Relaxed structures: amorphous Fe45Co28B15Zr12

A learned potential made each cell by melting and quenching, and DFT then relaxed it at 0 K.

A cell of the glass, with its volume free (B15Co27Fe44Zr12), relaxed in r2SCAN:
98
Lattice="10.523 0 0 0 10.523 0 0 0 10.523" pbc="T T T"
Fe 2.247 5.683 0.249
Co 7.528 0.881 0.338
Co 3.449 1.955 0.251
Fe 8.402 5.52 0.414
Co 5.747 2.795 0.627
Fe 5.65 5.154 0.664
Fe 2.481 8.038 0.681
Co 9.715 1.452 0.812
Co 5.1 0.526 0.858
Fe 0.1 6.826 0.939
Co 10.355 3.994 1.08
B 6.104 7.412 1.232
Fe 1.415 2.286 1.388
Fe 4.535 8.813 1.436
Fe 3.446 4.005 1.539
Fe 8.364 7.785 1.497
Fe 0.517 9.052 1.56
Fe 7.811 3.583 1.658
Fe 2.708 0.062 1.897
Co 6.787 9.505 1.918
B 0.621 0.542 2.061
Fe 4.22 6.323 2.222
B 5.021 1.843 2.391
Co 6.993 5.9 2.379
Fe 7.026 1.478 2.515
Co 1.752 5.995 2.554
Fe 9.606 2.476 2.934
Fe 5.571 3.871 2.939
Zr 9.085 10.252 3.038
Fe 3.281 2.258 3.191
Co 4.742 10.43 3.18
Fe 1.307 3.816 3.255
Zr 9.502 5.437 3.288
Fe 5.669 7.881 3.417
B 1.065 9.969 3.403
Fe 0.005 7.982 3.725
Zr 2.751 8.185 3.661
Co 8.039 7.999 3.863
Fe 0.862 1.415 3.985
Fe 7.68 3.519 4.149
Fe 3.582 4.76 4.122
Fe 6.677 10.093 4.369
B 7.876 1.346 4.514
Co 5.726 1.807 4.489
B 4.778 9.094 4.85
Zr 6.832 5.89 5.026
B 9.528 1.298 5.054
B 4.003 2.751 5.061
Zr 3.016 0.352 5.231
Fe 10.213 3.295 5.256
Co 2.085 2.847 5.358
Co 0.255 9.922 5.39
Zr 1.312 5.584 5.543
Fe 5.421 3.997 5.625
Fe 4.136 6.716 5.594
B 8.946 4.834 5.778
Fe 6.381 8.306 5.952
Fe 8.442 10.288 6.055
Zr 9.257 7.441 6.153
Fe 1.496 8.182 6.343
Co 3.904 8.873 6.637
Zr 7.574 2.678 6.681
Co 4.681 1.915 6.786
Fe 3.428 4.285 6.826
Fe 6.022 10.498 6.868
B 1.203 3.385 6.954
Fe 10.469 1.446 7.107
B 7.029 6.945 7.359
Fe 10.02 4.191 7.487
Fe 5.448 5.596 7.478
B 4.108 0.056 7.701
B 5.286 3.525 7.723
Fe 1.99 9.907 7.831
Co 8.216 5.463 7.945
Co 0.334 6.67 7.9
Co 7.808 8.703 7.934
Fe 10.089 9.641 7.921
Co 5.34 7.889 8.055
Zr 2.662 1.919 8.331
Zr 2.936 6.848 8.272
Co 8.016 0.529 8.409
Co 1.76 4.536 8.48
Fe 5.73 1.681 8.971
Co 6.407 4.25 9.195
B 9.859 0.872 9.255
Fe 4.028 4.187 9.448
Co 0.464 2.606 9.452
Co 9.133 7.45 9.464
Fe 0.869 8.341 9.473
Zr 8.534 3.055 9.558
Fe 10.434 5.224 9.64
Fe 6.828 6.718 9.562
Co 3.436 9.863 9.732
Zr 6.241 9.443 9.802
Fe 1.161 0.196 10.327
B 2.034 3.626 10.306
Co 4.588 7.082 10.29
Fe 9.184 9.615 10.407

A cell of the glass, with its volume free (B15Co29Fe46Zr12), relaxed in r2SCAN:
102
Lattice="10.6605 0 0 0 10.6605 0 0 0 10.6605" pbc="T T T"
Fe 7.178 5.085 0.073
Co 3.094 7.641 0.134
Co 0.445 4.533 0.291
Fe 4.818 3.898 0.524
Co 8.158 1.224 0.619
Zr 9.458 6.675 0.632
Zr 2.324 2.652 0.732
Co 2.889 5.348 0.655
Co 7.052 7.67 0.93
Co 5.369 1.704 0.981
Fe 6.379 10.317 1.132
Co 10.296 2.601 1.278
Fe 4.883 8.341 1.347
Zr 0.419 0.176 1.434
Co 1.291 6.774 1.474
Fe 5.315 5.779 1.692
Fe 7.245 3.158 1.807
Co 2.437 8.985 1.825
Fe 8.578 9.495 1.899
B 3.618 4.449 2.296
Co 2.865 0.617 2.429
Co 7.691 5.616 2.396
Co 10.658 8.414 2.467
Fe 1.426 4.556 2.63
B 6.557 8.886 2.658
B 6.171 7.241 2.824
Co 8.891 1.4 2.902
Fe 9.406 3.903 2.865
Co 10.3 6.171 3.052
Co 5.274 1.297 3.189
Co 3.336 2.693 3.235
Zr 3.458 6.834 3.238
Fe 4.593 9.737 3.305
Fe 5.438 3.935 3.359
Co 8.191 7.761 3.568
Co 7.271 10.362 3.758
B 7.553 4.193 3.885
Co 9.766 10.115 3.901
Zr 0.927 2.073 4.197
Zr 1.808 9.548 4.176
Fe 7.105 2.158 4.252
B 0.065 4.433 4.323
Fe 6.311 5.918 4.298
B 3.591 0.774 4.398
Fe 2.943 4.498 4.743
Co 5.909 8.287 4.73
Fe 8.904 5.613 4.819
Fe 1.135 6.129 4.873
Fe 10.252 7.958 4.927
Fe 9.081 3.2 5.249
B 4.965 4.787 5.271
Fe 4.537 2.609 5.352
Co 8.834 0.92 5.469
Co 3.777 9.246 5.633
Co 4.159 6.606 5.69
Fe 8.338 9.186 5.747
Zr 5.772 0.15 5.826
Fe 6.825 4.018 5.895
Fe 0.235 10.362 6.057
Fe 2.767 0.842 6.283
Co 0.123 4.331 6.402
Fe 2.001 7.67 6.452
Fe 2.454 3.094 6.725
Zr 7.047 6.74 6.651
B 8.722 4.826 6.805
Fe 9.972 6.663 6.888
Fe 2.125 5.331 6.966
B 2.111 9.683 6.968
Fe 0.359 1.801 7.103
Co 7.121 1.897 7.22
Co 4.575 4.734 7.229
Co 4.91 8.126 7.404
Fe 9.006 0.181 7.647
B 3.513 6.654 7.613
Fe 4.783 2.261 7.746
B 8.783 8.389 7.737
Fe 0.211 8.711 7.714
Fe 9.009 2.992 7.808
Fe 6.896 9.309 7.789
Fe 4.053 10.49 8.026
Fe 6.991 4.561 8.294
Fe 2.872 8.539 8.646
Fe 0.704 3.644 8.727
Fe 1.22 10.543 8.716
Fe 2.48 1.832 8.753
Fe 9.292 5.319 8.799
B 9.668 7.477 8.955
B 5.143 3.891 9.108
Fe 3.108 4.125 9.12
Fe 6.306 0.531 9.235
B 8.278 1.506 9.187
Zr 1.268 6.416 9.161
Fe 7.544 7.226 9.251
Zr 4.962 6.333 9.57
Fe 10.412 1.567 9.651
Co 5.622 8.898 9.741
B 4.422 2.314 9.808
Fe 6.67 2.75 9.872
Zr 8.786 9.64 9.939
Co 8.932 3.464 10.237
Fe 0.874 8.704 10.443
Zr 3.577 10.518 10.652

A cell of the glass, with its volume free (B15Co27Fe44Zr12), relaxed in r2SCAN:
98
Lattice="10.5424 0 0 0 10.5424 0 0 0 10.5424" pbc="T T T"
Fe 1.539 2.472 0.116
Fe 3.438 9.272 0.098
Fe 9.713 7.944 0.202
Fe 5.608 8.058 0.195
Fe 4.838 5.55 0.293
Zr 7.578 6.07 0.439
Fe 8 3.497 0.498
Zr 1.086 10.417 0.461
B 7.711 8.663 0.666
Co 9.425 1.511 0.798
B 0.871 6.752 0.781
B 5.049 10.347 0.75
Fe 5.876 1.749 0.938
Fe 3.944 3.121 0.862
Fe 3.199 7.202 1.344
B 2.27 3.812 1.835
Co 6.129 4.062 1.828
Co 0.997 8.276 1.946
Fe 6.857 10.118 1.861
Fe 3.64 0.614 1.951
Zr 10.306 3.685 2.026
Co 1.45 5.591 2.188
B 2.721 9.202 2.234
Fe 9.447 9.891 2.247
Co 5.863 6.605 2.25
Fe 9.862 6.571 2.28
Fe 4.757 8.882 2.277
Co 1.846 1.967 2.406
Fe 3.785 5.147 2.536
B 10.462 1.169 2.717
Fe 7.884 7.916 2.705
Zr 7.929 2.019 3.014
Co 8.039 5.077 3.076
Fe 4.574 2.9 3.239
Co 1.375 10.245 3.355
B 5.673 5.061 3.551
Fe 5.448 0.582 3.746
Fe 2.153 3.926 4.026
Co 4.487 7.087 3.976
Fe 10.187 8.416 4.003
Co 6.132 8.666 4.133
Co 10.52 5.139 4.24
B 8.97 6.646 4.166
Zr 2.044 7.047 4.192
Co 3.599 9.622 4.169
Fe 7.892 10.194 4.215
B 9.037 3.753 4.318
Fe 0.289 2.456 4.421
Fe 2.856 1.368 4.495
Co 6.781 6.414 4.625
Fe 10.171 0.185 4.793
Fe 6.836 3.888 4.962
Co 4.999 2.169 5.436
Fe 8.332 8.227 5.402
Co 7.205 1.668 5.747
Zr 4.368 5.159 5.693
Co 8.619 5.324 5.677
Co 1.59 9.184 5.739
Fe 10.527 6.828 5.932
Fe 6.044 10.012 5.992
Fe 3.825 8.241 6.057
Co 1.524 4.512 6.273
Fe 3.707 0.175 6.51
Co 8.744 0.253 6.64
Fe 6.107 7.567 6.569
Zr 9.415 3.133 6.675
B 6.867 5.47 6.684
Zr 1.251 1.057 6.829
Fe 3.419 2.844 6.969
B 7.857 8.976 7.218
Fe 2.106 6.788 7.327
Fe 6.126 3.631 7.376
Co 8.291 6.873 7.352
B 4.306 6.87 7.51
Fe 5.499 1.248 7.572
B 6.75 10.153 7.917
Fe 10.458 5.534 8.002
Zr 10.296 8.718 7.953
Fe 2.534 9.294 8.23
Fe 1.399 3.22 8.316
Co 4.937 9.002 8.265
Co 4.033 4.766 8.369
B 8.368 10.094 8.517
Co 8.123 4.732 8.571
Fe 5.973 6.175 8.594
Fe 10.145 1.026 8.91
Zr 7.601 1.846 8.983
B 9.066 6.713 9.117
Fe 7.563 8.212 9.151
Zr 3.674 1.24 9.414
Fe 3.708 7.171 9.374
Co 9.999 3.288 9.641
Co 5.922 3.756 9.811
Co 1.503 7.783 9.8
Fe 6.446 10.186 9.922
Zr 2.146 5.014 10.125
Fe 10.099 5.515 10.394
Co 8.885 10.072 10.378

A cell of the glass, with its volume free (B15Co29Fe46Zr12), relaxed in r2SCAN:
102
Lattice="10.6506 0 0 0 10.6506 0 0 0 10.6506" pbc="T T T"
Fe 1.561 9.32 0.113
B 7.035 9.624 0.09
Fe 7.93 7.497 0.24
Zr 4.551 4.133 0.412
Co 9.729 9.376 0.591
Co 8.166 0.639 0.716
Fe 0.296 0.726 0.713
Fe 6.733 2.475 0.822
B 0.984 2.698 0.841
Fe 8.223 4.696 1.007
Fe 5.693 8.448 1.116
Co 10.413 7.22 1.167
Fe 9.409 2.616 1.296
Co 4.006 6.605 1.338
Fe 5.5 0.19 1.449
Fe 2.699 0.885 1.561
Co 3.478 9.072 1.661
B 2.69 5.238 1.758
Fe 6.321 6.164 1.756
Fe 7.639 9.587 2.121
Fe 2.547 3.242 2.273
Zr 0.312 4.713 2.31
Fe 1.958 7.185 2.26
B 0.589 2.116 2.431
Co 1.041 9.398 2.408
Co 4.795 2.143 2.644
Co 6.727 3.958 2.597
Fe 9.787 0.283 2.816
Fe 8.709 6.199 2.817
Co 4.489 4.69 2.869
Co 9.424 8.482 2.903
B 8.644 4.03 3.086
Zr 7.429 1.459 3.349
Co 6.998 7.783 3.374
Fe 4.541 7.794 3.535
B 3.026 1.799 3.639
Fe 3.609 10.406 3.573
Co 5.863 9.873 3.797
Fe 9.84 2.598 3.856
Fe 0.359 7.017 3.916
Fe 1.265 0.658 3.988
Fe 2.714 5.597 4.04
B 5.729 3.241 4.17
Fe 2.288 8.472 4.216
Zr 6.061 5.713 4.622
Co 8.106 9.833 4.627
Fe 3.808 3.375 4.775
Fe 9.584 4.916 4.782
Fe 0.07 9.442 4.819
Fe 7.638 3.441 5.064
Zr 1.215 3.161 5.229
Fe 9.583 0.89 5.414
Zr 8.896 7.417 5.37
Co 3.209 1.082 5.514
Co 5.706 1.483 5.458
B 2.328 9.872 5.646
Co 1.05 5.856 5.823
Fe 4.682 9.899 5.867
B 7.778 1.627 6.013
Fe 6.355 8.13 5.951
Co 5.527 3.854 6.313
Zr 3.508 7.458 6.379
Fe 0.936 0.417 6.693
Co 3.266 4.872 6.664
Co 7.728 5.531 6.7
Fe 7.132 10.407 6.823
Fe 0.976 8.426 6.908
Fe 9.446 9.42 7.067
Fe 2.943 2.563 7.182
Zr 9.29 3.554 7.194
Co 5.527 6.112 7.282
Fe 10.132 6.286 7.471
Co 6.882 2.44 7.6
Co 2.997 10.226 7.599
B 0.613 2.135 7.672
Fe 9.136 1.045 7.842
Fe 4.846 1.072 7.879
Fe 1.075 4.064 7.94
Fe 8.122 7.464 8.114
Co 1.715 6.222 8.274
Fe 4.714 3.67 8.419
B 2.873 4.349 8.7
Zr 5.73 8.598 8.749
Fe 2.637 8.358 8.878
Co 0.32 10.445 8.937
Fe 3.99 6.154 9.088
Zr 6.897 5.158 9.239
Co 10.55 8.014 9.235
Co 8.476 9.56 9.27
Fe 6.831 0.661 9.382
Zr 2.369 1.724 9.543
B 6.122 2.704 9.468
Co 10.58 2.529 9.579
Co 8.224 2.763 9.725
B 9.405 0.87 9.865
Zr 10.069 5.295 9.873
Fe 3.928 10.095 10.058
Co 4.736 1.588 10.456
Fe 1.854 4.329 10.517
B 5.425 6.755 10.519
B 3.994 7.9 10.452
Fe 1.905 6.696 10.611
